Relaxed structures: P31c Si3N4(10-10) on Pm-3m SrTiO3(100)

2 cells of Si3N4(10-10) on 6 of SrTiO3(100), with [1-210] along [010]; the film is strained by +4.3% and +0.8% in the plane and −1.5% along its normal. The learned potential PET-MAD placed the film on the substrate, for up to three pairs of terminations. DFT then relaxed up to 6 Å on each side of the interface, with the rest of the substrate held and the rest of the film rigid, and the same atoms of each slab alone.

The interface (96 N, 90 O, 72 Si, 30 Sr and 30 Ti atoms), relaxed in r2SCAN+rVV10:
318
Lattice="7.804 0 0 0 11.7059 0 0 0 51.2" pbc="T T F"
O 1.989 0.035 6.585
O 5.891 0.035 6.585
O 0.046 1.98 6.591
O 3.948 1.98 6.591
O 1.989 3.937 6.585
O 5.891 3.937 6.585
O 0.046 5.881 6.591
O 3.948 5.881 6.591
O 1.989 7.839 6.585
O 5.891 7.839 6.585
O 0.046 9.783 6.591
O 3.948 9.783 6.591
Ti 1.89 1.905 6.679
Ti 5.792 1.905 6.679
Ti 1.89 5.806 6.679
Ti 5.792 5.806 6.679
Ti 1.89 9.708 6.679
Ti 5.792 9.708 6.679
Sr 3.867 3.886 8.419
Sr 7.769 3.886 8.419
Sr 3.867 7.787 8.419
Sr 7.769 7.787 8.419
Sr 3.867 11.69 8.419
Sr 7.769 11.69 8.419
O 1.97 1.957 8.519
O 5.872 1.957 8.519
O 1.97 5.859 8.519
O 5.872 5.859 8.519
O 1.97 9.761 8.519
O 5.872 9.761 8.519
O 1.979 0.001 10.47
O 5.881 0.001 10.47
Ti 1.908 1.948 10.487
Ti 5.81 1.948 10.487
O 0.022 1.952 10.469
O 3.924 1.952 10.469
O 1.979 3.902 10.47
O 5.881 3.902 10.47
Ti 1.908 5.85 10.487
Ti 5.81 5.85 10.487
O 0.022 5.854 10.469
O 3.924 5.854 10.469
O 1.979 7.804 10.47
O 5.881 7.804 10.47
O 0.022 9.756 10.469
Ti 1.908 9.752 10.487
O 3.924 9.756 10.469
Ti 5.81 9.752 10.487
Sr 0 0 12.409
Sr 3.902 0 12.409
O 1.951 1.951 12.409
O 5.853 1.951 12.409
Sr 0 3.902 12.409
Sr 3.902 3.902 12.409
O 1.951 5.853 12.409
O 5.853 5.853 12.409
Sr 0 7.804 12.409
Sr 3.902 7.804 12.409
O 1.951 9.755 12.409
O 5.853 9.755 12.409
O 1.951 0 14.36
O 5.853 0 14.36
O 0 1.951 14.36
Ti 1.951 1.951 14.36
O 3.902 1.951 14.36
Ti 5.853 1.951 14.36
O 1.951 3.902 14.36
O 5.853 3.902 14.36
O 0 5.853 14.36
Ti 1.951 5.853 14.36
O 3.902 5.853 14.36
Ti 5.853 5.853 14.36
O 1.951 7.804 14.36
O 5.853 7.804 14.36
O 0 9.755 14.36
Ti 1.951 9.755 14.36
O 3.902 9.755 14.36
Ti 5.853 9.755 14.36
Sr 0 0 16.311
Sr 3.902 0 16.311
O 1.951 1.951 16.311
O 5.853 1.951 16.311
Sr 0 3.902 16.311
Sr 3.902 3.902 16.311
O 1.951 5.853 16.311
O 5.853 5.853 16.311
Sr 0 7.804 16.311
Sr 3.902 7.804 16.311
O 1.951 9.755 16.311
O 5.853 9.755 16.311
O 1.951 0 18.262
O 5.853 0 18.262
O 0 1.951 18.262
Ti 1.951 1.951 18.262
O 3.902 1.951 18.262
Ti 5.853 1.951 18.262
O 1.951 3.902 18.262
O 5.853 3.902 18.262
O 0 5.853 18.262
Ti 1.951 5.853 18.262
O 3.902 5.853 18.262
Ti 5.853 5.853 18.262
O 1.951 7.804 18.262
O 5.853 7.804 18.262
O 0 9.755 18.262
Ti 1.951 9.755 18.262
O 3.902 9.755 18.262
Ti 5.853 9.755 18.262
O 2.061 9.759 20.149
Sr 0.037 0.035 20.187
O 1.909 1.967 20.178
Sr 0.055 3.899 20.201
Sr 3.854 3.906 20.218
O 1.896 5.826 20.177
Sr 0.015 7.783 20.198
Sr 3.873 7.817 20.187
O 5.8 9.697 20.211
Sr 3.873 11.695 20.206
O 5.886 2.076 20.273
O 5.865 5.789 20.293
O 1.947 7.794 22.046
O 0.008 9.732 21.951
O 5.915 11.697 22
O 1.928 0.005 22.078
O 3.926 1.937 22.115
O 1.961 3.903 22.136
O 3.895 5.858 22.129
Ti 1.876 9.767 22.112
Ti 5.881 9.797 22.122
Ti 5.845 1.924 22.158
Ti 2.009 1.954 22.23
Ti 1.956 5.858 22.211
Ti 5.831 5.895 22.186
O 5.859 7.816 22.231
O 7.754 1.98 22.285
O 7.737 5.834 22.269
O 3.979 9.787 22.255
O 5.797 3.889 22.587
Sr 3.672 7.915 23.946
O 1.881 9.721 23.916
O 2.01 1.913 24.036
Sr 0.178 3.902 24.02
O 1.948 5.891 24.042
Sr 0.193 0.07 24.106
Sr 3.771 3.967 24.222
Sr 0.212 7.853 24.172
O 6.331 9.947 24.243
Sr 3.597 11.476 24.17
O 5.676 1.272 24.302
O 5.519 6.21 24.37
Si 5.452 1.187 25.912
Si 5.401 6.694 25.932
Si 6.606 9.82 25.907
N 5.639 8.395 26.185
N 0.386 9.49 26.345
N 5.594 2.836 26.399
N 0.51 3.502 26.447
N 3.735 6.926 26.543
N 6.208 11.462 26.532
N 3.771 1.135 26.56
N 3.428 10.021 26.59
N 6.25 5.529 26.776
Si 6.808 3.897 26.967
N 3.126 4.079 26.962
Si 4.162 8.613 27.113
Si 4.092 2.711 27.289
Si 3.281 11.403 27.557
Si 1.516 3.873 27.741
Si 3.264 5.689 27.665
Si 0.831 9.791 27.971
N 1.666 5.604 28.344
N 1.651 11.409 28.29
Si 6.179 11.46 28.315
Si 6.138 5.681 28.505
N 6.839 4.095 28.721
N 6.988 1.228 28.804
N 4.534 8.57 28.812
N 7.024 10.009 28.772
N 4.525 11.471 28.815
N 1.777 2.56 28.939
N 4.529 2.641 28.925
N 4.483 5.69 28.891
N 6.98 7.115 28.895
N 1.677 8.459 28.928
Si 0.889 1.025 29.228
Si 0.874 6.895 29.268
Si 6.174 2.666 29.414
Si 6.181 8.607 29.374
Si 3.174 8.585 29.877
Si 3.197 2.681 29.972
Si 4.132 5.657 30.546
Si 4.168 11.483 30.489
N 3.264 1.215 30.917
N 3.265 4.161 30.903
N 3.234 7.108 30.881
N 3.274 10.013 30.885
N 0.618 0.767 30.957
N 0.614 6.594 30.983
N 6.232 2.611 31.129
N 6.209 8.469 31.111
N 5.677 5.542 31.399
N 5.677 11.395 31.399
Si 6.81 1.03 31.642
Si 6.81 6.883 31.642
Si 1.965 1.029 32.042
Si 1.965 6.882 32.042
Si 5.869 3.955 32.182
Si 5.869 9.808 32.182
Si 2.908 3.957 32.581
Si 2.908 9.81 32.581
N 1.771 2.619 32.821
N 1.771 8.472 32.821
N 2.31 5.535 33.125
N 2.31 11.388 33.125
N 4.504 3.647 33.213
N 4.504 9.5 33.213
N 7.199 1.234 33.33
N 7.159 4.155 33.342
N 7.199 7.087 33.33
N 7.159 10.008 33.342
Si 0.273 2.716 33.725
Si 0.273 8.569 33.725
Si 7.09 5.64 34.299
Si 7.09 11.493 34.299
Si 4.733 3.97 34.901
Si 2.251 5.649 34.865
Si 4.733 9.823 34.901
Si 2.251 11.502 34.865
N 5.533 5.548 35.11
N 5.533 11.4 35.11
N 3.062 1.24 35.429
N 0.608 2.721 35.417
N 3.061 4.165 35.402
N 0.612 5.646 35.414
N 3.062 7.093 35.429
N 0.608 8.574 35.417
N 3.061 10.018 35.402
N 0.612 11.499 35.414
N 5.531 2.621 35.719
N 5.531 8.474 35.719
Si 4.734 1.044 35.927
Si 4.734 6.897 35.927
Si 2.247 2.723 35.964
Si 2.247 8.576 35.964
Si 7.087 2.715 36.533
Si 7.087 8.568 36.533
Si 0.273 5.644 37.104
Si 0.273 11.497 37.104
N 7.156 1.23 37.488
N 7.196 4.165 37.499
N 7.156 7.083 37.488
N 7.196 10.018 37.499
N 4.503 0.722 37.614
N 4.503 6.575 37.614
N 2.308 2.607 37.703
N 2.308 8.46 37.703
N 1.775 5.542 38.005
N 1.775 11.395 38.005
Si 2.908 1.03 38.248
Si 2.908 6.883 38.248
Si 5.867 1.029 38.647
Si 5.867 6.882 38.647
Si 1.967 3.955 38.788
Si 1.967 9.808 38.788
Si 6.81 3.957 39.187
Si 6.81 9.81 39.187
N 5.673 2.619 39.427
N 5.673 8.472 39.427
N 6.212 5.535 39.731
N 6.212 11.388 39.731
N 0.602 3.647 39.819
N 0.602 9.5 39.819
N 3.274 1.224 39.929
N 3.26 4.158 39.896
N 3.274 7.077 39.929
N 3.26 10.011 39.896
Si 4.143 2.714 40.284
Si 4.143 8.567 40.284
Si 3.177 5.611 40.881
Si 3.177 11.464 40.881
Si 6.135 5.598 41.452
Si 6.135 11.451 41.452
Si 0.858 3.94 41.556
Si 0.858 9.793 41.556
N 1.721 5.481 41.843
N 1.721 11.333 41.843
N 4.477 2.747 41.947
N 4.477 8.6 41.947
N 6.952 4.117 41.972
N 4.499 5.569 41.957
N 6.952 9.97 41.972
N 4.499 11.421 41.957
N 6.784 1.12 42.262
N 6.784 6.973 42.262
Si 6.113 2.675 42.395
Si 6.113 8.528 42.395
N 1.623 2.653 42.459
N 1.623 8.506 42.459
Si 1.475 0.91 43.122
Si 3.209 2.727 43.13
Si 1.475 6.763 43.122
Si 3.209 8.58 43.13
Si 4.06 5.691 43.613
Si 4.06 11.544 43.613
N 3.095 1.167 43.832
N 3.095 7.02 43.832
Si 6.837 0.896 44.076
Si 6.837 6.749 44.076
N 6.144 2.567 44.223
N 3.692 4.037 44.201
N 6.144 8.42 44.223
N 3.692 9.89 44.201
N 0.546 0.497 44.425
N 0.546 6.35 44.425
N 5.592 5.61 44.531
N 5.592 11.463 44.531
Si 5.332 3.943 44.621
Si 5.332 9.796 44.621

The strained slab of P31c Si3N4(10-10) alone (96 N and 72 Si atoms), relaxed in r2SCAN+rVV10:
168
Lattice="7.804 0 0 0 11.7059 0 0 0 32" pbc="T T F"
Si 5.354 1.031 6.749
Si 5.354 6.885 6.749
N 5.615 2.695 6.872
N 5.616 8.549 6.872
N 0.564 3.452 6.97
N 0.565 9.305 6.97
N 3.715 1.125 7.2
N 6.158 5.51 7.176
N 3.715 6.978 7.2
N 6.158 11.362 7.176
Si 6.85 3.846 7.33
Si 6.85 9.699 7.33
N 3.116 4.107 7.572
N 3.116 9.96 7.572
Si 4.085 2.772 7.785
Si 4.085 8.624 7.785
Si 1.494 3.857 8.276
Si 3.231 5.671 8.266
Si 1.495 9.71 8.276
Si 3.232 11.524 8.266
N 1.642 5.599 8.938
N 1.643 11.452 8.938
Si 6.12 5.63 8.996
Si 6.121 11.483 8.996
N 6.792 4.064 9.139
N 6.792 9.917 9.139
N 6.962 1.214 9.429
N 6.962 7.066 9.429
N 1.741 2.568 9.542
N 4.511 2.653 9.452
N 4.487 5.684 9.465
N 1.741 8.421 9.542
N 4.511 8.506 9.451
N 4.487 11.537 9.465
Si 0.868 1.038 9.828
Si 0.868 6.891 9.828
Si 6.148 2.687 9.955
Si 6.148 8.539 9.955
Si 3.187 2.692 10.526
Si 3.187 8.545 10.526
Si 4.147 5.645 11.126
Si 4.147 11.498 11.126
N 3.268 1.239 11.519
N 3.279 4.157 11.487
N 3.268 7.092 11.519
N 3.279 10.01 11.487
N 0.615 0.765 11.557
N 0.615 6.618 11.557
N 6.236 2.629 11.685
N 6.236 8.482 11.685
N 5.681 5.546 11.987
N 5.681 11.399 11.987
Si 6.814 1.033 12.23
Si 6.814 6.886 12.23
Si 1.969 1.032 12.63
Si 1.969 6.885 12.63
Si 5.873 3.958 12.77
Si 5.873 9.812 12.77
Si 2.912 3.96 13.169
Si 2.912 9.813 13.169
N 1.776 2.622 13.409
N 1.776 8.475 13.409
N 2.314 5.539 13.713
N 2.314 11.392 13.713
N 4.508 3.651 13.801
N 4.508 9.504 13.801
N 7.203 1.238 13.918
N 7.163 4.159 13.93
N 7.203 7.09 13.918
N 7.163 10.012 13.93
Si 0.277 2.719 14.313
Si 0.277 8.572 14.313
Si 7.094 5.643 14.887
Si 7.094 11.496 14.887
Si 4.737 3.974 15.489
Si 2.256 5.652 15.453
Si 4.737 9.827 15.489
Si 2.256 11.505 15.453
N 5.537 5.551 15.698
N 5.537 11.404 15.698
N 3.066 1.243 16.016
N 0.612 2.725 16.005
N 3.065 4.168 15.989
N 0.616 5.65 16.002
N 3.066 7.096 16.016
N 0.612 8.578 16.005
N 3.065 10.021 15.989
N 0.616 11.503 16.002
N 5.535 2.625 16.307
N 5.535 8.478 16.307
Si 4.738 1.047 16.515
Si 4.738 6.9 16.515
Si 2.251 2.726 16.552
Si 2.251 8.579 16.552
Si 7.091 2.718 17.121
Si 7.091 8.571 17.121
Si 0.277 5.648 17.692
Si 0.277 11.501 17.692
N 7.16 1.233 18.076
N 7.2 4.168 18.087
N 7.16 7.086 18.076
N 7.2 10.021 18.087
N 4.507 0.725 18.202
N 4.507 6.578 18.202
N 2.312 2.61 18.291
N 2.312 8.463 18.291
N 1.779 5.546 18.593
N 1.779 11.399 18.593
Si 2.912 1.033 18.836
Si 2.912 6.886 18.836
Si 5.871 1.032 19.235
Si 5.871 6.885 19.235
Si 1.972 3.958 19.375
Si 1.972 9.812 19.375
Si 6.814 3.96 19.775
Si 6.814 9.813 19.775
N 5.678 2.622 20.015
N 5.678 8.475 20.015
N 6.216 5.539 20.319
N 6.216 11.392 20.319
N 0.606 3.651 20.406
N 0.606 9.504 20.406
N 3.278 1.227 20.517
N 3.264 4.161 20.484
N 3.278 7.08 20.517
N 3.264 10.014 20.484
Si 4.147 2.717 20.872
Si 4.147 8.57 20.872
Si 3.181 5.614 21.468
Si 3.181 11.467 21.468
Si 6.139 5.602 22.04
Si 6.139 11.455 22.04
Si 0.863 3.944 22.144
Si 0.863 9.797 22.144
N 1.725 5.484 22.431
N 1.725 11.337 22.431
N 4.481 2.75 22.535
N 4.503 5.572 22.545
N 4.481 8.603 22.535
N 4.503 11.425 22.545
N 6.956 4.12 22.56
N 6.956 9.973 22.56
N 6.788 1.123 22.849
N 6.788 6.976 22.849
N 1.627 2.657 23.047
Si 6.117 2.678 22.983
N 1.627 8.51 23.047
Si 6.117 8.531 22.983
Si 1.479 0.913 23.71
Si 3.213 2.73 23.718
Si 1.479 6.766 23.71
Si 3.213 8.583 23.718
Si 4.064 5.694 24.201
Si 4.064 11.547 24.201
N 3.099 1.171 24.42
N 3.099 7.024 24.42
Si 6.841 0.899 24.663
Si 6.841 6.752 24.663
N 6.148 2.57 24.811
N 3.696 4.04 24.789
N 6.148 8.423 24.811
N 3.696 9.893 24.789
N 0.55 0.501 25.012
N 0.55 6.354 25.012
N 5.596 5.613 25.119
N 5.596 11.466 25.119
Si 5.336 3.947 25.209
Si 5.336 9.8 25.209

The interface (96 N, 90 O, 72 Si, 30 Sr and 30 Ti atoms), relaxed in r2SCAN+rVV10:
318
Lattice="7.804 0 0 0 11.7059 0 0 0 51.2" pbc="T T F"
O 1.948 1.948 6.598
O 5.85 1.948 6.598
O 1.948 5.85 6.598
O 5.85 5.85 6.598
O 1.948 9.752 6.598
O 5.85 9.752 6.598
Sr 0.004 0.002 6.807
Sr 3.906 0.002 6.807
Sr 0.004 3.904 6.807
Sr 3.906 3.904 6.807
Sr 0.004 7.806 6.807
Sr 3.906 7.806 6.807
O 3.901 1.949 8.544
O 7.803 1.949 8.544
Ti 1.952 1.952 8.499
Ti 5.854 1.952 8.499
O 1.95 3.9 8.543
O 5.852 3.9 8.543
Ti 1.952 5.854 8.499
O 3.901 5.851 8.544
Ti 5.854 5.854 8.499
O 7.803 5.851 8.544
O 1.95 7.802 8.543
O 5.852 7.802 8.543
Ti 1.952 9.756 8.499
O 3.901 9.753 8.544
Ti 5.854 9.756 8.499
O 7.803 9.753 8.544
O 1.95 11.704 8.543
O 5.852 11.704 8.543
O 1.95 1.949 10.51
O 5.852 1.949 10.51
O 1.95 5.851 10.51
O 5.852 5.851 10.51
O 1.95 9.753 10.51
O 5.852 9.753 10.51
Sr 0.002 0.001 10.552
Sr 3.904 0.001 10.552
Sr 0.002 3.903 10.552
Sr 3.904 3.903 10.552
Sr 0.002 7.805 10.552
Sr 3.904 7.805 10.552
O 1.951 0 12.445
O 5.853 0 12.445
O 0 1.951 12.445
Ti 1.951 1.951 12.445
O 3.902 1.951 12.445
Ti 5.853 1.951 12.445
O 1.951 3.902 12.445
O 5.853 3.902 12.445
O 0 5.853 12.445
Ti 1.951 5.853 12.445
O 3.902 5.853 12.445
Ti 5.853 5.853 12.445
O 1.951 7.804 12.445
O 5.853 7.804 12.445
O 0 9.755 12.445
Ti 1.951 9.755 12.445
O 3.902 9.755 12.445
Ti 5.853 9.755 12.445
Sr 0 0 14.396
Sr 3.902 0 14.396
O 1.951 1.951 14.396
O 5.853 1.951 14.396
Sr 0 3.902 14.396
Sr 3.902 3.902 14.396
O 1.951 5.853 14.396
O 5.853 5.853 14.396
Sr 0 7.804 14.396
Sr 3.902 7.804 14.396
O 1.951 9.755 14.396
O 5.853 9.755 14.396
O 1.951 0 16.347
O 5.853 0 16.347
O 0 1.951 16.347
Ti 1.951 1.951 16.347
O 3.902 1.951 16.347
Ti 5.853 1.951 16.347
O 1.951 3.902 16.347
O 5.853 3.902 16.347
O 0 5.853 16.347
Ti 1.951 5.853 16.347
O 3.902 5.853 16.347
Ti 5.853 5.853 16.347
O 1.951 7.804 16.347
O 5.853 7.804 16.347
O 0 9.755 16.347
Ti 1.951 9.755 16.347
O 3.902 9.755 16.347
Ti 5.853 9.755 16.347
Sr 0 0 18.298
Sr 3.902 0 18.298
O 1.951 1.951 18.298
O 5.853 1.951 18.298
Sr 0 3.902 18.298
Sr 3.902 3.902 18.298
O 1.951 5.853 18.298
O 5.853 5.853 18.298
Sr 0 7.804 18.298
Sr 3.902 7.804 18.298
O 1.951 9.755 18.298
O 5.853 9.755 18.298
O 7.788 9.758 20.09
O 7.797 1.91 20.207
Ti 5.856 1.996 20.242
O 1.946 3.891 20.21
O 5.888 3.897 20.225
O 3.947 5.83 20.215
Ti 5.847 5.845 20.217
O 1.967 7.813 20.242
Ti 1.898 9.758 20.182
Ti 5.849 9.77 20.213
O 1.978 11.691 20.243
O 5.829 0.003 20.295
Ti 1.907 1.985 20.311
O 3.934 1.979 20.327
Ti 1.927 5.828 20.29
O 0.009 5.865 20.261
O 5.85 7.789 20.268
O 3.892 9.744 20.346
Sr 3.803 0.09 22.1
O 2.075 5.805 22.146
Sr 3.821 7.683 22.119
O 1.856 1.97 22.205
Sr 0.024 7.715 22.198
O 1.577 9.743 22.155
O 6.057 9.725 22.165
Sr 0.001 0.099 22.253
O 6.029 2.054 22.311
Sr 3.854 3.968 22.262
O 5.9 5.773 22.253
Sr 0.112 3.934 22.407
O 3.805 9.691 23.675
O 3.951 2.05 23.883
Ti 5.564 9.735 23.903
Ti 1.909 9.812 23.912
O 5.677 11.674 23.935
O 0.202 5.934 23.989
O 1.995 7.857 23.989
O 5.861 7.853 24.047
O 2.05 11.601 23.955
Ti 5.723 1.756 24.141
O 4.021 5.811 24.121
Ti 5.812 6.039 24.095
O 1.97 3.805 24.258
O 0.054 1.625 24.425
Ti 2.179 2.015 24.392
O 6.246 3.857 24.392
Ti 1.969 6.027 24.405
O 7.648 9.881 24.43
Si 6.552 4.08 25.976
Si 7.182 9.999 26.002
Si 0.29 1.365 26.054
N 1.971 1.346 26.312
N 6.842 5.818 26.275
N 1.891 6.416 26.381
N 5.389 10.02 26.412
N 4.948 1.451 26.543
N 7.304 11.626 26.481
N 7.496 2.87 26.676
N 4.993 4.233 26.743
N 7.747 8.586 26.708
Si 0.329 6.896 26.775
N 4.475 7.163 26.984
Si 5.664 0.028 27.073
Si 5.414 5.799 27.306
Si 4.681 2.779 27.609
Si 4.733 8.777 27.561
Si 2.879 6.976 27.725
Si 2.282 1.281 28.051
N 3.079 8.761 28.242
N 3.113 2.791 28.426
Si 7.569 2.852 28.397
Si 7.593 8.71 28.435
N 0.487 7.105 28.574
N 0.649 1.377 28.76
N 5.929 8.767 28.834
N 5.928 11.651 28.799
N 5.929 2.825 28.873
N 0.607 4.301 28.853
N 5.953 5.766 28.923
N 0.589 10.169 28.872
N 3.086 11.587 28.904
N 3.169 5.679 28.953
Si 2.296 10.009 29.234
Si 2.313 4.136 29.262
Si 7.587 11.667 29.345
Si 7.597 5.749 29.391
Si 4.586 11.683 29.868
Si 4.614 5.795 29.965
Si 5.568 2.877 30.519
Si 5.561 8.755 30.5
N 4.681 1.399 30.887
N 4.68 4.329 30.918
N 4.684 7.272 30.891
N 4.647 10.198 30.851
N 2.036 3.86 30.973
N 2.037 9.702 30.958
N 7.665 5.723 31.112
N 7.626 11.567 31.09
N 7.096 2.791 31.391
N 7.096 8.643 31.391
Si 0.425 4.131 31.634
Si 0.425 9.984 31.634
Si 3.384 4.13 32.033
Si 3.384 9.983 32.033
Si 7.289 1.203 32.173
Si 7.289 7.056 32.173
Si 4.327 1.205 32.572
Si 4.327 7.058 32.572
N 3.191 5.72 32.812
N 3.191 11.573 32.812
N 3.729 2.784 33.116
N 3.729 8.637 33.116
N 5.923 0.895 33.204
N 5.923 6.748 33.204
N 0.774 1.403 33.334
N 0.814 4.335 33.321
N 0.774 7.256 33.334
N 0.814 10.188 33.321
Si 1.692 5.817 33.717
Si 1.692 11.67 33.717
Si 0.705 2.888 34.29
Si 0.705 8.741 34.29
Si 6.152 1.218 34.893
Si 3.671 2.897 34.856
Si 6.152 7.071 34.893
Si 3.671 8.75 34.856
N 6.952 2.796 35.101
N 6.952 8.649 35.101
N 4.48 1.413 35.393
N 2.031 2.894 35.405
N 4.481 4.341 35.42
N 2.027 5.822 35.408
N 4.48 7.266 35.393
N 2.031 8.748 35.405
N 4.481 10.194 35.42
N 2.027 11.675 35.408
N 6.95 5.723 35.71
N 6.95 11.575 35.71
Si 6.153 4.145 35.918
Si 6.153 9.998 35.918
Si 3.667 5.824 35.955
Si 3.667 11.677 35.955
Si 0.702 5.816 36.524
Si 0.702 11.669 36.524
Si 1.692 2.893 37.096
Si 1.692 8.745 37.096
N 0.811 1.413 37.49
N 0.771 4.331 37.479
N 0.811 7.266 37.49
N 0.771 10.184 37.479
N 5.922 3.823 37.606
N 5.922 9.676 37.606
N 3.727 5.708 37.695
N 3.727 11.561 37.695
N 3.194 2.791 37.996
N 3.194 8.643 37.996
Si 4.327 4.131 38.239
Si 4.327 9.984 38.239
Si 7.286 4.13 38.639
Si 7.286 9.983 38.639
Si 3.387 1.203 38.779
Si 3.387 7.056 38.779
Si 0.425 1.205 39.178
Si 0.425 7.058 39.178
N 7.093 5.72 39.418
N 7.093 11.573 39.418
N 7.631 2.784 39.722
N 7.631 8.637 39.722
N 2.021 0.895 39.81
N 2.021 6.748 39.81
N 4.679 1.406 39.887
N 4.693 4.325 39.921
N 4.679 7.259 39.887
N 4.693 10.178 39.921
Si 5.562 5.815 40.275
Si 5.562 11.668 40.275
Si 4.596 2.859 40.872
Si 4.596 8.712 40.872
Si 7.555 2.846 41.444
Si 7.555 8.699 41.444
Si 2.278 1.189 41.547
Si 2.278 7.042 41.547
N 3.14 2.729 41.834
N 3.14 8.582 41.834
N 5.918 2.817 41.949
N 5.896 5.848 41.938
N 5.918 8.67 41.949
N 5.896 11.701 41.938
N 0.567 1.365 41.964
N 0.567 7.218 41.964
N 0.4 4.221 42.253
N 0.4 10.074 42.253
Si 7.532 5.776 42.386
Si 7.532 11.629 42.386
N 3.042 5.755 42.45
N 3.042 11.607 42.45
Si 2.894 4.011 43.113
Si 4.628 5.828 43.122
Si 2.894 9.864 43.113
Si 4.628 11.681 43.122
Si 5.479 2.939 43.605
Si 5.479 8.792 43.605
N 4.514 4.269 43.824
N 4.514 10.121 43.824
Si 0.452 3.997 44.067
Si 0.452 9.85 44.067
N 5.111 1.285 44.192
N 7.563 5.668 44.214
N 5.111 7.138 44.192
N 7.563 11.521 44.214
N 1.965 3.598 44.416
N 1.965 9.451 44.416
N 7.011 2.858 44.523
N 7.011 8.711 44.523
Si 6.751 1.192 44.612
Si 6.751 7.045 44.612
